Relaxed structures: R-3 CrGeTe3(0001) on I4/mcm BaTe2(101)

1 cell of CrGeTe3(0001) on 1 of BaTe2(101), with [2-1-10] along [11-1]; the film is strained by +4.8% and −3.6% in the plane and −0.7% along its normal. The learned potential PET-MAD placed the film on the substrate, for up to three pairs of terminations. DFT then relaxed up to 6 Å on each side of the interface, with the rest of the substrate held and the rest of the film rigid, and the same atoms of each slab alone.

The interface (8 Ba, 8 Cr, 8 Ge and 40 Te atoms), relaxed in r2SCAN+rVV10:
64
Lattice="6.7786 0 0 -2.9481 6.1039 0 0 0 61.44" pbc="T T F"
Te -2.625 5.856 6.791
Ba 4.339 2.072 7.52
Te 1.762 4.545 7.939
Te -0.224 3.308 9.786
Ba -2.631 5.922 10.258
Te 3.693 0.81 10.901
Te 3.68 3.11 12.491
Ba 0.291 4.071 13.125
Te 0.899 0.601 13.759
Te 2.631 5.691 15.296
Ba 3.239 2.221 15.931
Te -0.15 3.183 16.564
Te -0.15 5.514 18.102
Ba 6.187 0.371 18.736
Te 3.847 3.005 19.37
Te 1.748 1.991 20.907
Ba -0.592 4.625 21.541
Te 2.798 5.587 22.175
Te 5.689 1.772 23.792
Ba 2.343 2.799 24.317
Te -0.065 5.481 25.285
Te 4.764 3.844 26.618
Ba 5.858 0.596 27.11
Te 2.561 1.536 27.663
Te -0.048 4.973 30.548
Te 6.048 1.168 30.581
Te 2.778 2.794 30.566
Ge 4.211 4.983 31.058
Cr 3.869 0.882 32.271
Cr 0.613 2.952 32.314
Ge 4.175 4.976 33.461
Te 1.735 1.069 33.986
Te 5.214 2.673 34
Te 1.644 4.954 33.991
Te 6.343 0.816 37.434
Te 2.775 3.099 37.434
Te -0.533 4.7 37.434
Ge 3.844 0.837 37.965
Cr 0.602 2.872 39.127
Cr 4.138 4.906 39.17
Ge 3.844 0.837 40.332
Te 1.345 0.858 40.863
Te 5.274 3.078 40.863
Te 1.965 4.679 40.863
Te 5.951 0.63 44.318
Te 3.101 2.851 44.318
Te -0.467 5.134 44.318
Ge 0.602 2.872 44.849
Cr 4.138 4.906 46.01
Cr 3.844 0.837 46.053
Ge 0.602 2.872 47.215
Te 1.671 0.61 47.746
Te 4.882 2.893 47.746
Te 2.032 5.113 47.746
Te 6.017 1.064 51.201
Te 2.709 2.665 51.201
Te -0.141 4.885 51.201
Ge 4.138 4.906 51.732
Cr 3.844 0.837 52.893
Cr 0.602 2.872 52.937
Ge 4.138 4.906 54.098
Te 1.737 1.044 54.629
Te 5.208 2.644 54.629
Te 1.639 4.927 54.629

The strained slab of R-3 CrGeTe3(0001) alone (8 Cr, 8 Ge and 24 Te atoms), relaxed in r2SCAN+rVV10:
40
Lattice="6.7786 0 0 -2.9481 6.1039 0 0 0 38.4" pbc="T T F"
Te 6.048 1.159 7.155
Te 2.798 2.799 7.15
Te -0.079 4.988 7.156
Ge 4.174 4.977 7.691
Cr 3.873 0.912 8.86
Cr 0.643 2.937 8.881
Ge 4.173 4.975 10.07
Te 1.724 1.051 10.591
Te 5.245 2.687 10.589
Te 1.646 4.971 10.585
Te -0.404 0.878 14.044
Te 2.806 3.161 14.044
Te -0.502 4.761 14.044
Ge 3.875 0.899 14.575
Cr 0.633 2.933 15.737
Cr 4.169 4.968 15.78
Ge 3.875 0.899 16.942
Te 1.376 0.919 17.473
Te -1.474 3.14 17.473
Te 1.997 4.74 17.473
Te 5.982 0.692 20.927
Te 3.132 2.912 20.927
Te -0.436 5.195 20.927
Ge 0.633 2.933 21.459
Cr 4.169 4.968 22.62
Cr 3.875 0.899 22.663
Ge 0.633 2.933 23.825
Te 1.702 0.671 24.356
Te 4.913 2.954 24.356
Te 2.063 5.174 24.356
Te 6.048 1.126 27.811
Te 2.74 2.727 27.811
Te -0.11 4.947 27.811
Ge 4.169 4.968 28.342
Cr 3.875 0.899 29.503
Cr 0.633 2.933 29.547
Ge 4.169 4.968 30.708
Te 1.768 1.105 31.239
Te 5.239 2.706 31.239
Te 1.67 4.989 31.239
